Relaxed structures from a DFT study of an O vacancy near the interface of Al2O3 on GaN(0001)

They can include metastable forms and reference structures, such as a clean host or a free molecule. Learned potentials proposed many of the starting structures, and made any amorphous part.

A periodic cell (Al52Ga75H4N75O78), relaxed in r2SCAN:
284
Lattice="11.4785 0 0 -0.4415 11.47 0 -0.3313 -0.3754 23.6772" pbc="T T T"
N 7.882 5.496 0.048
N 8.757 2.458 0.136
N 2.545 3.998 0.058
N 6.972 8.561 0.145
N 0.801 10.056 0.071
N 6.55 0.178 0.241
N 0.348 1.675 0.185
N 10.971 4.773 0.152
N 4.758 6.272 0.172
N 3.916 9.372 0.184
N 1.691 7.055 0.264
N 10.048 7.82 0.314
N 9.166 10.887 0.298
Ga 5.17 1.488 0.694
Ga 2.078 2.177 0.681
Ga 7.385 3.734 0.693
Ga 10.552 2.935 0.759
Ga 4.311 4.469 0.754
Ga 1.242 5.226 0.812
Ga 9.596 5.983 0.829
Ga 6.572 6.754 0.775
Ga 3.487 7.577 0.825
Ga 5.682 9.833 0.834
Ga 2.546 10.628 0.756
Ga 10.99 11.414 0.783
Ga 8.319 0.733 0.865
Ga 0.34 8.343 0.869
Ga 8.697 9.093 0.896
N 5.191 1.445 2.671
N 2.129 2.208 2.689
N 10.495 2.977 2.745
N 7.393 3.73 2.683
N 4.311 4.493 2.712
N 6.533 6.788 2.733
N 2.543 10.622 2.713
N 8.289 0.691 2.79
N 1.235 5.258 2.751
N 9.613 6.012 2.772
N 3.439 7.565 2.758
N 0.355 8.319 2.792
N 8.72 9.087 2.817
N 5.649 9.855 2.766
N 10.952 11.357 2.759
Ga 3.43 0.942 3.344
Ga 0.356 1.694 3.334
Ga 5.64 3.218 3.34
Ga 6.512 0.186 3.373
Ga 8.732 2.487 3.376
Ga 2.553 3.968 3.368
Ga 10.943 4.739 3.393
Ga 7.839 5.498 3.371
Ga 4.765 6.274 3.359
Ga 1.676 7.035 3.402
Ga 10.054 7.8 3.403
Ga 6.956 8.568 3.412
Ga 3.869 9.358 3.377
Ga 0.791 10.112 3.405
Ga 9.185 10.883 3.404
N 6.508 0.179 5.322
N 3.42 0.931 5.307
N 0.339 1.689 5.315
N 8.725 2.469 5.337
N 5.634 3.223 5.299
N 2.535 3.983 5.33
N 10.935 4.749 5.35
N 7.836 5.514 5.323
N 4.752 6.287 5.314
N 1.659 7.037 5.348
N 3.861 9.351 5.326
N 10.051 7.804 5.351
N 6.955 8.584 5.355
N 0.779 10.098 5.35
N 9.17 10.876 5.355
Ga 5.178 1.446 5.949
Ga 4.308 4.498 5.931
Ga 11.382 -0.087 5.98
Ga 8.277 0.679 5.966
Ga 2.092 2.195 5.965
Ga 10.5 2.957 5.97
Ga 7.395 3.735 5.963
Ga 1.215 5.256 5.989
Ga 9.6 6.019 5.97
Ga 6.519 6.793 5.96
Ga 3.425 7.563 5.955
Ga 0.336 8.316 5.987
Ga 8.734 9.089 5.98
Ga 5.626 9.869 5.964
Ga 2.537 10.624 5.97
N -0.094 -0.105 7.937
N 8.271 0.667 7.921
N 5.16 1.452 7.897
N 2.079 2.194 7.933
N 10.494 2.949 7.936
N 7.39 3.739 7.918
N 4.301 4.51 7.877
N 9.584 6.018 7.921
N 6.52 6.814 7.908
N 3.412 7.569 7.906
N 0.328 8.304 7.94
N 8.742 9.084 7.93
N 5.615 9.884 7.912
N 2.518 10.621 7.917
N 1.197 5.258 7.961
Ga 8.715 2.448 8.541
Ga 5.611 3.229 8.518
Ga 2.554 3.977 8.525
Ga 4.749 6.297 8.5
Ga 6.956 8.618 8.525
Ga 3.848 9.361 8.538
Ga 6.49 0.205 8.564
Ga 3.41 0.921 8.565
Ga 0.321 1.661 8.603
Ga 10.882 4.744 8.571
Ga 7.822 5.528 8.566
Ga 1.659 7.053 8.573
Ga 10.046 7.785 8.584
Ga 0.772 10.078 8.597
Ga 9.175 10.875 8.569
N 4.753 6.317 10.43
N 6.45 0.264 10.516
N 3.381 0.91 10.521
N 8.706 2.451 10.483
N 5.593 3.249 10.456
N 2.576 3.976 10.484
N 10.844 4.743 10.548
N 7.783 5.537 10.534
N 10.041 7.753 10.538
N 6.954 8.674 10.461
N 3.832 9.375 10.477
N 9.188 10.882 10.514
N 0.303 1.624 10.596
N 1.675 7.026 10.56
N 0.78 10.012 10.556
Ga 1.195 5.211 10.981
Ga 2.089 2.196 11.113
Ga 10.444 2.925 11.124
Ga 7.361 3.719 11.05
Ga 4.341 4.557 11.082
Ga 6.481 6.878 11.08
Ga 3.462 7.595 11.084
Ga 8.745 9.111 11.087
Ga 5.598 9.939 11.079
Ga 8.254 0.663 11.177
Ga 5.097 1.522 11.188
Ga 0.312 8.237 11.245
Ga 2.509 10.6 11.197
Ga 9.509 6.025 11.278
Ga -0.538 11.255 11.274
H 8.287 0.567 12.705
O 1.075 4.995 12.814
O 1.845 2.394 12.939
O 7.272 3.361 12.875
O 4.73 4.775 12.949
O 6.527 7.402 12.851
O 3.856 7.557 12.893
O 9.027 8.96 12.917
O 5.275 10.064 12.891
O 4.664 1.976 12.995
O 10.381 3.009 13.07
O 8.996 6.149 13.145
O 0.19 7.817 13.138
O -0.28 10.633 13.051
O 2.506 10.817 13.076
Al 0.562 3.5 13.691
Al 8.091 7.684 13.664
Al 5.593 3.321 13.783
Al 5.258 8.458 13.812
Al 8.705 2.944 13.887
Al 4.035 6.115 13.897
Al 0.833 6.355 13.902
Al 4.089 10.974 13.989
Al 10.526 9.174 14.06
Al 2.964 2.324 14.344
Al 1.074 11.072 14.271
O 8.615 1.345 14.691
O 2.43 6.164 14.721
O -0.292 5.328 14.866
Al 9.35 5.779 14.917
O 6.933 8.654 14.857
O 5.543 0.516 15.037
O 0.379 0.814 15.008
O 4.247 9.486 14.997
O 4.156 3.501 15.06
O 5.039 6.894 15.092
O 9.594 7.67 15.115
O 3.104 0.698 15.16
O 6.678 3.004 15.235
O 1.445 3.136 15.21
O 8.959 4.072 15.173
O 0.656 9.552 15.214
O 9.418 10.283 15.194
Al 10.124 0.544 15.275
Al 7.032 1.205 15.599
O 7.511 5.984 15.708
Al 7.943 9.682 15.925
Al 6.471 7.362 16.136
Al 7.455 4.253 16.297
Al 0.616 2.067 16.426
Al 2.508 6.51 16.446
Al 4.497 0.887 16.534
Al -0.117 5.224 16.649
O 7.258 11.134 16.565
O 10.304 1.622 16.666
Al 4.089 9.215 16.682
Al 4.308 3.907 16.777
O 0.775 6.748 16.806
O 2.682 8.204 16.793
Al 0.924 8.793 16.805
O 9.746 5.897 16.985
Al 9.546 7.672 17.05
O 7.922 8.344 17.105
O 6.173 1.484 17.232
O 0.176 3.685 17.433
O 5.901 4.505 17.388
O 3.188 5.203 17.409
O 5.336 8.104 17.373
O 3.826 2.338 17.462
O 10.712 8.942 17.454
O 3.969 10.802 17.514
O 1.43 1.214 17.686
O 8.527 3.849 17.769
Al 9.556 2.459 17.984
Al 7.173 0.404 18.093
O 1.518 9.702 18.371
Al 1.562 -0.083 18.735
O 8.575 1.171 18.743
Al 9.072 5.385 18.698
O 9.684 7.255 19.048
Al 5.09 7.698 19.079
Al 3.47 2.344 19.217
Al 5.935 4.662 19.203
Al 10.331 9.313 19.163
Al 0.355 3.533 19.321
O 5.934 10.821 19.269
O 10.666 2.207 19.383
O 2.196 3.629 19.358
O 10.732 4.994 19.38
Al 2.934 5.324 19.364
O 4.661 6.015 19.399
O 1.663 6.627 19.445
O 3.749 8.827 19.439
O 8.776 10.178 19.371
Al 4.098 10.652 19.387
O -0.442 11.031 19.522
O 3.158 0.512 19.607
Al 1.946 8.428 19.64
Al 9.969 0.534 19.709
O 7.561 5.226 19.714
O 4.943 3.261 19.755
Al -0.216 6.664 19.853
O 6.525 8.132 19.932
Al 7.182 9.715 19.852
O 0.134 8.478 20.128
O 0.553 3.696 21.254
O 3.077 5.13 21.283
O 3.97 10.662 21.315
O 9.355 0.647 21.399
O 6.788 2.075 21.375
O 3.401 2.262 21.436
O 2.059 8.702 21.453
H 1.165 11.114 21.522
Al 5.337 2.969 21.631
O 8.992 3.857 21.579
O 5.839 4.803 21.56
O 10.77 6.299 21.573
O 7.288 9.776 21.624
Al 7.634 5.139 21.679
O 8.022 6.928 21.731
O 4.84 7.657 21.723
Al 3.168 0.461 21.758
O 10.037 9.245 21.764
Al 8.401 2.13 21.94
Al 2.229 3.65 21.857
Al 6.651 8.094 21.887
Al 0.451 9.486 21.852
Al 10.63 4.497 21.97
Al 4.493 5.907 21.997
Al 3.686 9.021 22.017
Al 9.621 7.51 22.175
Al 8.801 10.508 22.164
H 6.269 -0.215 22.898
H 1.346 6.696 22.922
N 5.27 2.87 23.645
N 3.11 0.52 23.668

A periodic cell (Al52Ga75H4N75O78, charge +1, net moment 1 μB), relaxed in r2SCAN:
284
Lattice="11.4785 0 0 -0.4415 11.47 0 -0.3313 -0.3754 23.6772" pbc="T T T"
N 2.55 3.994 0.049
N 7.885 5.489 0.047
N 0.795 10.063 0.048
N 8.762 2.451 0.131
N 10.974 4.766 0.14
N 6.974 8.558 0.138
N 6.555 0.173 0.233
N 0.35 1.677 0.204
N 4.761 6.271 0.166
N 3.917 9.371 0.173
N 1.696 7.053 0.251
N 10.05 7.813 0.309
N 9.167 10.882 0.284
Ga 5.189 1.486 0.696
Ga 2.163 2.2 0.713
Ga 7.38 3.735 0.697
Ga 2.551 10.619 0.744
Ga 10.491 2.997 0.799
Ga 4.325 4.473 0.752
Ga 1.247 5.228 0.806
Ga 9.592 5.985 0.828
Ga 6.574 6.751 0.773
Ga 3.494 7.575 0.819
Ga 5.683 9.827 0.831
Ga 10.971 11.329 0.813
Ga 8.316 0.725 0.865
Ga 0.343 8.327 0.861
Ga 8.691 9.078 0.893
N 5.192 1.441 2.667
N 2.118 2.2 2.672
N 10.508 2.966 2.738
N 7.401 3.724 2.681
N 4.313 4.487 2.707
N 1.238 5.255 2.742
N 6.538 6.784 2.728
N 3.442 7.562 2.75
N 2.544 10.619 2.699
N 10.959 11.367 2.745
N 8.294 0.686 2.784
N 9.618 6.005 2.767
N 0.358 8.319 2.78
N 8.726 9.085 2.81
N 5.653 9.852 2.76
Ga 3.436 0.932 3.346
Ga 5.644 3.215 3.343
Ga 6.513 0.18 3.377
Ga 0.359 1.69 3.37
Ga 8.729 2.479 3.386
Ga 2.557 3.972 3.37
Ga 10.951 4.743 3.4
Ga 7.842 5.495 3.374
Ga 4.769 6.272 3.36
Ga 1.682 7.035 3.401
Ga 10.058 7.796 3.404
Ga 6.958 8.564 3.413
Ga 3.873 9.354 3.375
Ga 0.8 10.105 3.407
Ga 9.182 10.877 3.41
N 6.513 0.176 5.319
N 3.421 0.929 5.299
N 0.344 1.685 5.32
N 8.732 2.465 5.335
N 5.639 3.22 5.296
N 2.539 3.977 5.322
N 10.939 4.743 5.346
N 7.841 5.51 5.32
N 4.756 6.284 5.309
N 1.663 7.034 5.342
N 10.056 7.801 5.346
N 3.864 9.349 5.32
N 0.781 10.097 5.343
N 6.96 8.581 5.351
N 9.178 10.874 5.35
Ga 4.313 4.495 5.932
Ga 11.386 -0.094 5.992
Ga 8.282 0.675 5.971
Ga 5.182 1.443 5.952
Ga 2.101 2.192 5.976
Ga 10.502 2.956 5.983
Ga 7.399 3.732 5.966
Ga 1.221 5.254 5.992
Ga 9.604 6.017 5.973
Ga 6.524 6.79 5.962
Ga 3.43 7.56 5.956
Ga 0.34 8.312 5.989
Ga 8.738 9.084 5.983
Ga 5.629 9.865 5.966
Ga 2.541 10.62 5.973
N -0.089 -0.108 7.94
N 8.277 0.663 7.92
N 5.164 1.448 7.894
N 2.085 2.19 7.934
N 10.5 2.946 7.939
N 7.396 3.734 7.916
N 4.306 4.507 7.874
N 9.59 6.014 7.92
N 6.526 6.81 7.905
N 3.416 7.566 7.903
N 0.334 8.302 7.938
N 8.748 9.082 7.928
N 5.62 9.88 7.91
N 2.522 10.618 7.915
N 1.203 5.254 7.958
Ga 8.72 2.445 8.547
Ga 5.616 3.226 8.519
Ga 2.56 3.975 8.53
Ga 4.754 6.294 8.5
Ga 6.961 8.614 8.526
Ga 3.853 9.357 8.541
Ga 6.495 0.201 8.566
Ga 3.416 0.917 8.571
Ga 0.327 1.657 8.611
Ga 10.888 4.742 8.575
Ga 7.827 5.525 8.568
Ga 1.665 7.05 8.575
Ga 10.051 7.782 8.586
Ga 0.779 10.074 8.603
Ga 9.179 10.872 8.576
N 4.758 6.314 10.428
N 6.457 0.26 10.516
N 3.387 0.907 10.524
N 8.713 2.447 10.485
N 5.6 3.245 10.455
N 2.582 3.972 10.486
N 10.851 4.74 10.549
N 7.789 5.533 10.533
N 10.047 7.751 10.537
N 6.961 8.67 10.46
N 3.837 9.372 10.478
N 9.194 10.881 10.518
N 0.31 1.622 10.599
N 1.681 7.023 10.559
N 0.785 10.01 10.56
Ga 1.202 5.208 10.985
Ga 2.096 2.193 11.121
Ga 10.45 2.922 11.127
Ga 7.368 3.716 11.052
Ga 4.348 4.553 11.081
Ga 6.486 6.874 11.08
Ga 3.468 7.591 11.086
Ga 8.752 9.108 11.089
Ga 5.605 9.934 11.078
Ga 8.259 0.661 11.182
Ga 5.105 1.519 11.19
Ga 0.319 8.233 11.245
Ga 2.516 10.598 11.201
Ga 9.515 6.023 11.275
Ga -0.532 11.253 11.28
H 8.291 0.57 12.71
O 1.083 4.992 12.817
O 1.848 2.392 12.948
O 7.283 3.359 12.877
O 4.74 4.771 12.945
O 6.532 7.398 12.851
O 3.862 7.55 12.895
O 9.036 8.958 12.92
O 5.285 10.056 12.89
O 4.675 1.968 12.996
O 10.39 3.006 13.073
O 9.001 6.148 13.141
O 0.197 7.817 13.138
O -0.273 10.639 13.06
O 2.516 10.817 13.081
Al 0.567 3.499 13.698
Al 8.095 7.682 13.66
Al 5.601 3.318 13.778
Al 5.263 8.45 13.81
Al 8.715 2.938 13.887
Al 4.042 6.106 13.897
Al 0.842 6.355 13.902
Al 4.103 10.966 13.982
Al 10.536 9.174 14.059
Al 1.085 11.069 14.28
Al 2.966 2.323 14.351
O 8.627 1.343 14.699
O 2.437 6.162 14.725
O -0.287 5.326 14.866
Al 9.357 5.772 14.903
O 6.941 8.647 14.861
O 5.551 0.507 15.038
O 0.391 0.8 15.039
O 4.252 9.479 14.995
O 4.158 3.507 15.052
O 5.046 6.883 15.095
O 9.606 7.659 15.118
O 3.107 0.7 15.172
O 6.683 3.001 15.235
O 1.443 3.131 15.223
O 8.97 4.066 15.176
O 0.664 9.545 15.219
O 9.426 10.274 15.201
Al 10.132 0.536 15.288
Al 7.038 1.204 15.597
O 7.529 5.983 15.712
Al 7.947 9.681 15.927
Al 6.477 7.354 16.134
Al 7.467 4.25 16.293
Al 0.625 2.055 16.445
Al 2.516 6.508 16.448
Al 4.501 0.881 16.526
Al -0.108 5.218 16.645
O 7.269 11.136 16.569
O 10.31 1.608 16.688
Al 4.095 9.213 16.679
Al 4.316 3.91 16.766
O 0.785 6.74 16.811
O 2.689 8.2 16.811
Al 0.93 8.791 16.809
O 9.762 5.892 17.013
Al 9.554 7.667 17.028
O 7.934 8.345 17.113
O 6.174 1.482 17.233
O 3.826 2.339 17.445
O 0.183 3.686 17.449
O 5.907 4.51 17.378
O 3.191 5.197 17.417
O 5.344 8.103 17.373
O 10.719 8.928 17.468
O 3.97 10.8 17.517
O 1.425 1.231 17.746
O 8.531 3.84 17.776
Al 9.549 2.445 17.997
Al 7.175 0.403 18.091
O 1.521 9.706 18.378
Al 9.081 5.376 18.706
Al 1.563 -0.087 18.773
O 8.571 1.16 18.771
O 9.693 7.25 19.082
Al 5.094 7.692 19.073
Al 3.478 2.346 19.191
Al 5.941 4.658 19.186
Al 10.32 9.267 19.178
Al 0.361 3.506 19.317
O 5.943 10.807 19.257
O 10.664 2.188 19.394
O 2.202 3.624 19.389
O 10.732 4.967 19.428
Al 2.942 5.325 19.358
O 4.669 6.011 19.403
O 3.758 8.825 19.449
O 8.788 10.174 19.39
Al 4.115 10.647 19.381
O 1.671 6.625 19.452
O 3.177 0.518 19.633
Al 1.954 8.432 19.633
O -0.426 11.003 19.589
Al 9.977 0.514 19.714
O 4.951 3.259 19.738
O 7.563 5.215 19.718
Al 7.185 9.699 19.835
Al -0.203 6.648 19.861
O 6.532 8.116 19.928
O 0.142 8.457 20.141
O 0.551 3.628 21.285
O 3.072 5.143 21.285
O 4.014 10.671 21.318
O 9.401 0.648 21.431
O 6.78 2.05 21.378
O 2.062 8.749 21.444
O 3.455 2.283 21.46
Al 5.335 2.964 21.622
O 8.989 3.843 21.581
O 5.837 4.791 21.567
O 10.787 6.289 21.588
O 7.271 9.775 21.613
Al 3.219 0.481 21.734
Al 7.628 5.129 21.672
O 8.015 6.913 21.733
O 4.841 7.657 21.721
Al 2.249 3.65 21.836
O 10.013 9.213 21.758
Al 0.421 9.457 21.816
Al 8.392 2.124 21.93
Al 10.63 4.49 21.945
Al 6.649 8.087 21.877
Al 4.497 5.907 21.989
Al 3.698 9.032 22.005
Al 8.787 10.482 22.147
Al 9.613 7.484 22.169
H 6.27 -0.22 22.889
H -0.018 1.288 22.86
H 1.351 6.688 22.909
N 3.107 0.52 23.658
N 5.279 2.866 23.65

A periodic cell (Al52Ga75H4N75O78, charge +1, net moment 1 μB), relaxed in r2SCAN:
284
Lattice="11.4785 0 0 -0.4415 11.47 0 -0.3313 -0.3754 23.6772" pbc="T T T"
N 2.548 3.995 0.047
N 7.881 5.492 0.046
N 8.757 2.453 0.129
N 10.97 4.772 0.137
N 6.971 8.558 0.14
N 0.8 10.052 0.064
N 6.555 0.172 0.233
N 4.759 6.27 0.165
N 3.916 9.37 0.178
N 1.695 7.049 0.254
N 10.049 7.819 0.309
N 9.164 10.882 0.285
N 0.354 1.674 0.391
Ga 5.186 1.482 0.692
Ga 2.182 2.203 0.708
Ga 7.374 3.737 0.691
Ga 10.478 3.009 0.796
Ga 4.323 4.475 0.75
Ga 1.243 5.226 0.806
Ga 9.588 5.991 0.825
Ga 6.57 6.752 0.773
Ga 3.491 7.573 0.821
Ga 5.681 9.827 0.832
Ga 2.553 10.618 0.755
Ga 10.967 11.305 0.819
Ga 8.315 0.726 0.865
Ga 0.344 8.323 0.866
Ga 8.688 9.078 0.894
N 5.189 1.44 2.666
N 2.121 2.201 2.681
N 10.498 2.971 2.747
N 7.395 3.725 2.678
N 4.309 4.487 2.706
N 1.234 5.254 2.743
N 6.534 6.784 2.728
N 2.542 10.617 2.708
N 8.29 0.687 2.785
N 9.614 6.008 2.765
N 3.439 7.56 2.752
N 0.355 8.316 2.785
N 8.721 9.085 2.812
N 5.65 9.851 2.762
N 10.953 11.357 2.76
Ga 5.639 3.215 3.342
Ga 6.51 0.179 3.377
Ga 3.437 0.929 3.351
Ga 0.354 1.69 3.366
Ga 8.72 2.479 3.388
Ga 2.554 3.976 3.373
Ga 10.946 4.749 3.402
Ga 7.838 5.495 3.373
Ga 4.766 6.271 3.361
Ga 1.679 7.033 3.404
Ga 10.053 7.796 3.406
Ga 6.954 8.563 3.415
Ga 3.872 9.351 3.379
Ga 0.8 10.099 3.414
Ga 9.172 10.875 3.415
N 6.509 0.176 5.32
N 3.418 0.929 5.302
N 0.339 1.686 5.319
N 8.726 2.465 5.336
N 5.635 3.22 5.296
N 2.535 3.977 5.324
N 10.935 4.744 5.348
N 7.837 5.51 5.32
N 4.752 6.284 5.311
N 1.659 7.033 5.345
N 10.051 7.801 5.348
N 3.861 9.348 5.324
N 0.778 10.095 5.349
N 6.956 8.581 5.352
N 9.172 10.874 5.354
Ga 4.31 4.495 5.934
Ga 11.381 -0.094 5.992
Ga 8.276 0.675 5.974
Ga 5.179 1.443 5.953
Ga 2.095 2.192 5.976
Ga 10.498 2.956 5.982
Ga 7.394 3.733 5.968
Ga 1.216 5.254 5.995
Ga 9.598 6.017 5.976
Ga 6.519 6.79 5.963
Ga 3.426 7.559 5.959
Ga 0.336 8.31 5.992
Ga 8.733 9.083 5.986
Ga 5.626 9.865 5.968
Ga 2.538 10.62 5.976
N -0.094 -0.108 7.94
N 8.272 0.664 7.922
N 5.16 1.448 7.896
N 2.08 2.191 7.934
N 10.495 2.946 7.938
N 7.39 3.735 7.917
N 4.301 4.507 7.875
N 9.585 6.015 7.921
N 6.521 6.811 7.906
N 3.412 7.566 7.905
N 0.329 8.302 7.94
N 8.743 9.082 7.93
N 5.615 9.881 7.912
N 2.518 10.618 7.917
N 1.198 5.254 7.959
Ga 8.715 2.446 8.548
Ga 5.611 3.226 8.521
Ga 2.555 3.975 8.531
Ga 4.75 6.294 8.502
Ga 6.956 8.615 8.529
Ga 3.848 9.357 8.543
Ga 6.49 0.202 8.568
Ga 3.411 0.918 8.572
Ga 0.322 1.658 8.611
Ga 10.882 4.742 8.577
Ga 7.822 5.526 8.57
Ga 1.661 7.051 8.577
Ga 10.046 7.782 8.588
Ga 0.773 10.075 8.604
Ga 9.174 10.872 8.577
N 4.753 6.315 10.429
N 6.452 0.262 10.517
N 3.382 0.908 10.524
N 8.707 2.449 10.486
N 5.595 3.246 10.456
N 2.577 3.973 10.486
N 10.845 4.741 10.549
N 7.784 5.534 10.534
N 10.042 7.752 10.539
N 6.955 8.671 10.461
N 3.833 9.373 10.479
N 9.189 10.881 10.518
N 0.305 1.623 10.599
N 1.676 7.024 10.56
N 0.78 10.011 10.56
Ga 1.197 5.209 10.984
Ga 2.09 2.194 11.119
Ga 10.445 2.923 11.128
Ga 7.363 3.717 11.054
Ga 4.343 4.554 11.083
Ga 6.481 6.875 11.083
Ga 3.463 7.592 11.087
Ga 8.746 9.109 11.091
Ga 5.6 9.936 11.08
Ga 8.254 0.662 11.182
Ga 5.099 1.52 11.19
Ga 0.313 8.234 11.247
Ga 2.511 10.598 11.202
Ga 9.51 6.023 11.278
Ga -0.537 11.254 11.28
H 8.287 0.571 12.71
O 1.077 4.994 12.816
O 1.844 2.392 12.945
O 7.277 3.358 12.878
O 4.736 4.773 12.946
O 6.527 7.4 12.853
O 3.858 7.553 12.895
O 9.031 8.961 12.92
O 5.279 10.06 12.89
O 4.666 1.973 12.997
O 10.384 3.007 13.072
O 8.995 6.148 13.142
O 0.191 7.818 13.138
O -0.278 10.639 13.058
O 2.51 10.818 13.08
Al 0.563 3.5 13.694
Al 8.092 7.684 13.662
Al 5.597 3.32 13.781
Al 5.259 8.455 13.811
Al 8.71 2.94 13.889
Al 4.039 6.11 13.897
Al 0.837 6.356 13.901
Al 4.095 10.971 13.985
Al 10.53 9.175 14.06
Al 2.966 2.325 14.346
Al 1.079 11.071 14.277
O 8.622 1.345 14.7
O 2.433 6.161 14.721
O -0.293 5.33 14.864
Al 9.351 5.775 14.906
O 6.935 8.65 14.861
O 5.548 0.511 15.037
O 0.387 0.806 15.031
O 4.248 9.483 14.996
O 4.156 3.507 15.055
O 5.04 6.887 15.097
O 9.596 7.662 15.117
O 3.107 0.701 15.168
O 6.679 3.003 15.237
O 1.442 3.137 15.217
O 8.964 4.069 15.177
O 0.661 9.547 15.216
O 9.422 10.278 15.2
Al 10.129 0.54 15.285
Al 7.035 1.205 15.599
O 7.521 5.984 15.715
Al 7.943 9.683 15.927
Al 6.473 7.358 16.135
Al 7.46 4.252 16.296
Al 0.62 2.067 16.436
Al 2.516 6.509 16.444
Al 4.5 0.885 16.527
Al -0.112 5.225 16.642
O 7.264 11.136 16.571
O 10.307 1.616 16.683
Al 4.092 9.214 16.679
Al 4.312 3.909 16.77
O 0.783 6.746 16.805
O 2.689 8.2 16.804
Al 0.928 8.784 16.803
O 9.757 5.896 17.008
Al 9.548 7.67 17.034
O 7.928 8.348 17.113
O 6.172 1.484 17.234
O 0.18 3.695 17.445
O 5.902 4.507 17.385
O 3.187 5.199 17.416
O 5.34 8.105 17.374
O 3.827 2.339 17.451
O 10.717 8.93 17.458
O 3.967 10.802 17.516
O 1.434 1.242 17.724
O 8.525 3.846 17.777
Al 9.545 2.451 17.992
Al 7.169 0.404 18.094
O 1.521 9.703 18.372
Al 1.561 -0.085 18.736
Al 9.076 5.381 18.705
O 8.567 1.165 18.765
O 9.69 7.255 19.075
Al 5.091 7.692 19.075
Al 3.465 2.341 19.196
Al 5.935 4.655 19.194
Al 10.327 9.294 19.162
Al 0.353 3.518 19.316
O 5.934 10.812 19.265
O 10.659 2.199 19.389
O 2.195 3.627 19.383
O 10.725 4.977 19.428
Al 2.934 5.326 19.356
O 4.663 6.011 19.407
O 1.661 6.627 19.448
O 3.753 8.823 19.449
O 8.782 10.176 19.394
Al 4.103 10.647 19.381
O -0.438 11.021 19.53
O 3.159 0.511 19.623
Al 1.95 8.429 19.634
Al 9.974 0.524 19.708
O 7.558 5.22 19.719
O 4.94 3.254 19.75
Al 7.18 9.704 19.84
Al -0.21 6.661 19.858
O 6.527 8.12 19.932
O 0.139 8.479 20.137
O 0.547 3.644 21.278
O 3.069 5.14 21.285
O 3.98 10.662 21.318
O 9.398 0.653 21.425
O 6.781 2.051 21.38
H 1.588 -0.331 21.547
O 3.416 2.263 21.452
O 2.061 8.715 21.452
Al 5.333 2.959 21.62
O 8.986 3.85 21.58
O 5.836 4.79 21.565
O 10.788 6.301 21.587
O 7.277 9.776 21.617
Al 3.182 0.461 21.735
Al 7.628 5.136 21.67
O 8.022 6.922 21.733
O 4.843 7.654 21.725
Al 2.239 3.649 21.833
O 10.035 9.239 21.77
Al 0.446 9.475 21.832
Al 8.396 2.127 21.926
Al 10.627 4.498 21.94
Al 6.65 8.089 21.879
Al 4.495 5.905 21.986
Al 3.692 9.019 22.007
Al 8.792 10.493 22.145
Al 9.621 7.503 22.168
H 6.271 -0.222 22.889
H 1.35 6.689 22.911
N 5.272 2.864 23.645
N 3.112 0.516 23.66
